Relaxed structures from a DFT study of gaseous Ta(SiMe3)Cl4; name: tetrachloro(trimethylsilyl)tantalum

They can include metastable forms and fragments. An ion may have rearranged or come apart. Learned potentials proposed many of the starting structures.

The neutral form of Ta(SiMe3)Cl4 (3 C, 4 Cl, 9 H, 1 Si and 1 Ta atoms, singlet), relaxed in ωB97X-D3(BJ):
18
pbc="F F F"
Ta -0.304 -1.79 1.44
C 1.508 -0.181 -1.243
Si 0.034 0.261 -0.17
C -1.534 0.469 -1.178
C 0.389 1.883 0.693
H 2.407 -0.359 -0.633
H 1.725 0.662 -1.921
H 1.322 -1.077 -1.852
H -2.411 0.613 -0.527
H -1.437 1.368 -1.81
H -1.727 -0.396 -1.827
H 0.503 2.673 -0.069
H 1.317 1.839 1.282
H -0.429 2.174 1.368
Cl -2.451 -2.04 2.161
Cl 1.597 -3.008 1.776
Cl 0.221 -0.283 3.097
Cl -0.729 -2.807 -0.588

The cation of Ta(SiMe3)Cl4 (3 C, 4 Cl, 9 H, 1 Si and 1 Ta atoms, charge +1, doublet), relaxed in ωB97X-D3(BJ):
18
pbc="F F F"
Ta 0.216 -1.972 2.387
C 1.585 0.259 -1.382
Si -0.126 0.376 -0.719
C -1.482 0.435 -1.959
C -0.362 1.431 0.775
H 2.324 0.049 -0.596
H 1.844 1.23 -1.838
H 1.662 -0.51 -2.165
H -2.473 0.344 -1.49
H -1.441 1.411 -2.473
H -1.371 -0.349 -2.722
H -0.29 2.483 0.449
H 0.416 1.279 1.538
H -1.356 1.294 1.225
Cl -1.478 -0.958 3.447
Cl 0.528 -4.003 3.261
Cl 2.271 -1.062 2.166
Cl -0.463 -1.737 0.098

The anion of Ta(SiMe3)Cl4 (3 C, 4 Cl, 9 H, 1 Si and 1 Ta atoms, charge -1, doublet), relaxed in ωB97X-D3(BJ):
18
pbc="F F F"
Ta -0.313 -1.779 1.449
C 1.471 -0.152 -1.303
Si 0.039 0.22 -0.126
C -1.511 0.491 -1.175
C 0.428 1.867 0.714
H 2.411 -0.287 -0.744
H 1.611 0.672 -2.025
H 1.274 -1.082 -1.858
H -2.374 0.745 -0.539
H -1.357 1.313 -1.897
H -1.76 -0.427 -1.729
H 0.568 2.671 -0.031
H 1.343 1.785 1.321
H -0.388 2.156 1.395
Cl -2.608 -1.83 1.906
Cl 1.797 -2.759 1.72
Cl 0.05 -0.463 3.436
Cl -0.68 -3.141 -0.513
